Relaxed structures: Y2ZnO4

In Y2ZnO4, one Y atom in 8 (site 2 of 2) was replaced by Ti or Lu. All runs used one cell of 28 atoms, in which the atoms and the lattice relaxed.

Y2ZnO4 (C2/m), relaxed in HSE06:
{"group": "C2/m", "cell": {"a": 13.36, "b": 3.533, "c": 9.723, "beta": 121.07}, "sites": [["O", "4i", 0.0455, 0.5, 0.28], ["O", "4i", 0.0815, 0, 0.6544], ["O", "4i", 0.2026, 0.5, 0.0676], ["O", "4i", 0.2462, 0.5, 0.6327], ["Y", "4i", 0.1118, 0, 0.4505], ["Y", "4i", 0.1567, 0.5, 0.8135], ["Zn", "4i", 0.1541, 0.5, 0.2145]]}

Y2ZnO4 (C2/m), relaxed in PBEsol:
{"group": "C2/m", "cell": {"a": 13.27, "b": 3.524, "c": 9.672, "beta": 121.03}, "sites": [["O", "4i", 0.0447, 0.5, 0.2789], ["O", "4i", 0.0809, 0, 0.6543], ["O", "4i", 0.2025, 0.5, 0.0673], ["O", "4i", 0.2444, 0.5, 0.6313], ["Y", "4i", 0.113, 0, 0.4516], ["Y", "4i", 0.1568, 0.5, 0.8126], ["Zn", "4i", 0.1521, 0.5, 0.2117]]}

Y2ZnO4 (C2/m), relaxed in r2SCAN:
{"group": "C2/m", "cell": {"a": 13.358, "b": 3.541, "c": 9.723, "beta": 121.07}, "sites": [["O", "4i", 0.0454, 0.5, 0.2789], ["O", "4i", 0.0809, 0, 0.6544], ["O", "4i", 0.2021, 0.5, 0.0675], ["O", "4i", 0.2453, 0.5, 0.6324], ["Y", "4i", 0.1131, 0, 0.4516], ["Y", "4i", 0.1567, 0.5, 0.8127], ["Zn", "4i", 0.1513, 0.5, 0.2105]]}

Y2ZnO4 (C2/m), relaxed in r2SCAN+D3(BJ)-ATM:
{"group": "C2/m", "cell": {"a": 13.328, "b": 3.531, "c": 9.714, "beta": 121.2}, "sites": [["O", "4i", 0.0449, 0.5, 0.2784], ["O", "4i", 0.081, 0, 0.6543], ["O", "4i", 0.2014, 0.5, 0.0669], ["O", "4i", 0.2455, 0.5, 0.6326], ["Y", "4i", 0.1132, 0, 0.4517], ["Y", "4i", 0.157, 0.5, 0.8127], ["Zn", "4i", 0.1504, 0.5, 0.2095]]}

Ti substituting for Y (site 2 of 2) in Y2ZnO4 (C2/m), 1 in 8, spin-polarized, relaxed in HSE06:
28
Lattice="-6.6085 1.7186 0.0839 0.0599 7.0971 0.1349 -1.5977 -1.9451 -8.1649" pbc="T T T"
O -6.147 4.697 -7.626
O -5.558 1.382 -7.419
Zn -7.296 1.006 -6.734
Ti -4.184 0.076 -6.53
Y -4.7 3.418 -6.53
Zn -7.358 5.234 -6.36
O -2.351 0.075 -6.024
O -2.519 3.479 -5.737
O -4.41 5.612 -5.51
O -4.341 1.475 -5.251
O -6.84 6.91 -5.035
O -6.531 3.56 -4.888
Y -2.376 5.296 -4.388
Y -2.251 1.729 -4.321
Y -5.855 1.757 -3.59
Y -5.921 5.29 -3.536
O -1.556 -0.137 -3.088
O -1.551 3.644 -2.94
O -3.858 5.253 -2.769
O -3.757 1.754 -2.71
O -5.769 7.067 -2.155
O -5.803 3.465 -2.075
Zn -0.928 5.328 -1.654
Y -3.48 3.497 -1.443
Y -3.613 7 -1.367
Zn -0.513 1.386 -0.899
O -2.317 5.295 -0.429
O -2.264 1.638 -0.238

Ti substituting for Y (site 2 of 2) in Y2ZnO4 (C2/m), 1 in 8, spin-polarized, relaxed in PBEsol:
28
Lattice="-6.5583 1.7278 0.0857 0.0412 7.0663 0.1028 -1.5673 -1.8972 -8.0945" pbc="T T T"
O -6.086 4.777 -7.573
O -5.538 1.412 -7.379
Zn -7.256 1.038 -6.687
Ti -4.18 0.092 -6.469
Y -4.695 3.445 -6.46
Zn -7.402 5.37 -6.494
O -2.327 0.08 -5.988
O -2.493 3.516 -5.732
O -4.393 5.589 -5.444
O -4.277 1.522 -5.231
O -6.738 7.004 -4.949
O -6.465 3.523 -4.846
Y -2.349 5.308 -4.354
Y -2.2 1.755 -4.311
Y -5.808 1.74 -3.581
Y -5.883 5.285 -3.541
O -1.545 -0.097 -3.014
O -1.547 3.621 -2.956
O -3.83 5.247 -2.756
O -3.722 1.752 -2.714
O -5.722 7.043 -2.124
O -5.74 3.466 -2.046
Zn -0.889 5.339 -1.581
Y -3.452 3.492 -1.454
Y -3.56 6.995 -1.391
Zn -0.529 1.35 -0.941
O -2.307 5.272 -0.42
O -2.248 1.618 -0.247

Ti substituting for Y (site 2 of 2) in Y2ZnO4 (C2/m), 1 in 8, spin-polarized, relaxed in r2SCAN:
28
Lattice="-6.598 1.7336 0.082 0.0455 7.1051 0.1104 -1.5853 -1.9163 -8.1445" pbc="T T T"
O -6.14 4.772 -7.619
O -5.572 1.405 -7.416
Zn -7.3 1.019 -6.736
Ti -4.19 0.096 -6.515
Y -4.723 3.456 -6.504
Zn -7.445 5.367 -6.52
O -2.334 0.086 -6.026
O -2.506 3.528 -5.757
O -4.415 5.632 -5.494
O -4.307 1.515 -5.26
O -6.797 7.023 -4.996
O -6.505 3.548 -4.876
Y -2.365 5.335 -4.38
Y -2.218 1.76 -4.33
Y -5.85 1.749 -3.601
Y -5.92 5.313 -3.56
O -1.558 -0.108 -3.034
O -1.554 3.654 -2.96
O -3.857 5.272 -2.774
O -3.749 1.764 -2.725
O -5.792 3.482 -2.056
O -5.766 7.082 -2.141
Zn -0.904 5.341 -1.604
Y -3.48 3.509 -1.455
Y -3.588 7.03 -1.393
Zn -0.523 1.354 -0.921
O -2.315 5.301 -0.426
O -2.256 1.626 -0.248

Ti substituting for Y (site 2 of 2) in Y2ZnO4 (C2/m), 1 in 8, spin-polarized, relaxed in r2SCAN+D3(BJ)-ATM:
28
Lattice="-6.5854 1.7293 0.09 0.0432 7.0796 0.1059 -1.5703 -1.9043 -8.1197" pbc="T T T"
O -6.121 4.763 -7.596
O -5.558 1.402 -7.393
Zn -7.286 1.025 -6.716
Ti -4.181 0.099 -6.495
Y -4.708 3.45 -6.48
Zn -7.424 5.351 -6.496
O -2.324 0.091 -6.008
O -2.495 3.521 -5.742
O -4.403 5.612 -5.474
O -4.293 1.516 -5.242
O -6.776 7.006 -4.977
O -6.491 3.539 -4.862
Y -2.354 5.322 -4.366
Y -2.206 1.759 -4.317
Y -5.834 1.745 -3.588
Y -5.903 5.298 -3.545
O -1.546 -0.1 -3.013
O -1.544 3.641 -2.949
O -3.843 5.258 -2.766
O -3.738 1.76 -2.718
O -5.749 7.06 -2.127
O -5.775 3.475 -2.046
Zn -0.892 5.32 -1.588
Y -3.471 3.499 -1.448
Y -3.575 7.01 -1.385
Zn -0.525 1.34 -0.931
O -2.306 5.282 -0.418
O -2.254 1.621 -0.25

Lu substituting for Y (site 2 of 2) in Y2ZnO4 (C2/m), 1 in 8, relaxed in HSE06:
28
Lattice="-6.6784 1.7615 0.005 0.0001 7.0464 0.0002 -1.6526 -1.7618 -8.3025" pbc="T T T"
O -5.955 1.736 -7.731
O -5.96 5.31 -7.73
Lu -4.672 0 -6.755
Y -4.687 3.523 -6.748
Zn -7.356 1.737 -6.531
Zn -7.351 5.306 -6.515
O -2.462 -0.001 -6.005
O -2.458 3.524 -5.979
O -4.477 1.738 -5.441
O -4.482 5.308 -5.44
O -6.797 7.047 -5.252
O -6.78 3.522 -5.248
Y -2.42 1.756 -4.568
Y -2.43 5.29 -4.562
Y -5.907 1.76 -3.742
Y -5.909 5.287 -3.737
O -1.546 -0.001 -3.055
O -1.543 3.524 -3.042
O -3.848 1.763 -2.87
O -3.856 5.284 -2.867
O -5.877 3.521 -2.313
O -5.878 7.049 -2.312
Zn -0.977 1.764 -1.765
Zn -0.984 5.284 -1.779
Y -3.646 3.52 -1.541
Y -3.649 7.05 -1.539
O -2.37 5.287 -0.557
O -2.357 1.759 -0.538

Lu substituting for Y (site 2 of 2) in Y2ZnO4 (C2/m), 1 in 8, relaxed in PBEsol:
28
Lattice="-6.631 1.7562 0.0089 0.0001 7.0254 0.0003 -1.636 -1.7567 -8.2561" pbc="T T T"
O -5.909 1.725 -7.689
O -5.915 5.299 -7.687
Lu -4.64 0 -6.706
Y -4.659 3.512 -6.699
Zn -7.318 1.725 -6.52
Zn -7.312 5.297 -6.503
O -2.449 -0.002 -5.983
O -2.444 3.514 -5.953
O -4.435 1.729 -5.41
O -4.442 5.295 -5.408
O -6.712 3.511 -5.204
O -6.731 7.027 -5.213
Y -2.388 1.75 -4.534
Y -2.401 5.275 -4.527
Y -5.872 1.754 -3.728
Y -5.876 5.271 -3.722
O -1.548 -0.002 -3.047
O -1.545 3.514 -3.034
O -3.824 1.758 -2.854
O -3.834 5.268 -2.85
O -5.829 3.51 -2.288
O -5.83 7.028 -2.287
Zn -0.951 1.758 -1.724
Zn -0.961 5.269 -1.743
Y -3.61 3.509 -1.538
Y -3.614 7.029 -1.536
O -2.337 1.753 -0.523
O -2.352 5.272 -0.546

Lu substituting for Y (site 2 of 2) in Y2ZnO4 (C2/m), 1 in 8, relaxed in r2SCAN:
28
Lattice="-6.6738 1.7642 0.0085 0.0003 7.0576 0.0005 -1.6472 -1.7651 -8.2936" pbc="T T T"
O -5.951 1.73 -7.721
O -5.958 5.326 -7.72
Lu -4.668 -0.001 -6.738
Y -4.689 3.528 -6.73
Zn -7.37 1.726 -6.562
Zn -7.364 5.326 -6.542
O -2.457 -0.002 -6.013
O -2.451 3.53 -5.98
O -4.462 1.734 -5.437
O -4.47 5.323 -5.435
O -6.759 3.528 -5.234
O -6.781 7.059 -5.248
Y -2.402 1.757 -4.556
Y -2.417 5.299 -4.547
Y -5.912 1.762 -3.746
Y -5.916 5.295 -3.739
O -1.553 -0.003 -3.053
O -1.55 3.531 -3.038
O -3.849 1.766 -2.867
O -3.861 5.291 -2.862
O -5.876 3.525 -2.297
O -5.877 7.061 -2.298
Zn -0.952 1.766 -1.72
Zn -0.963 5.293 -1.741
Y -3.635 3.525 -1.543
Y -3.639 7.062 -1.541
O -2.362 5.296 -0.55
O -2.346 1.761 -0.525

Lu substituting for Y (site 2 of 2) in Y2ZnO4 (C2/m), 1 in 8, relaxed in r2SCAN+D3(BJ)-ATM:
28
Lattice="-6.6594 1.759 0.0183 0.0002 7.0369 0.0004 -1.6314 -1.7597 -8.2721" pbc="T T T"
O -5.933 1.725 -7.699
O -5.939 5.311 -7.698
Lu -4.651 0 -6.716
Y -4.673 3.518 -6.708
Zn -7.351 1.722 -6.544
Zn -7.344 5.31 -6.523
O -2.447 -0.002 -5.999
O -2.442 3.52 -5.967
O -4.448 1.729 -5.417
O -4.455 5.307 -5.415
O -6.74 3.518 -5.214
O -6.76 7.038 -5.227
Y -2.389 1.752 -4.541
Y -2.404 5.284 -4.533
Y -5.894 1.757 -3.729
Y -5.899 5.279 -3.723
O -1.543 -0.003 -3.043
O -1.539 3.521 -3.028
O -3.834 1.761 -2.856
O -3.846 5.276 -2.851
O -5.855 3.515 -2.279
O -5.856 7.04 -2.28
Zn -0.942 1.761 -1.707
Zn -0.952 5.277 -1.729
Y -3.621 3.514 -1.534
Y -3.625 7.041 -1.532
O -2.335 1.756 -0.516
O -2.351 5.281 -0.541
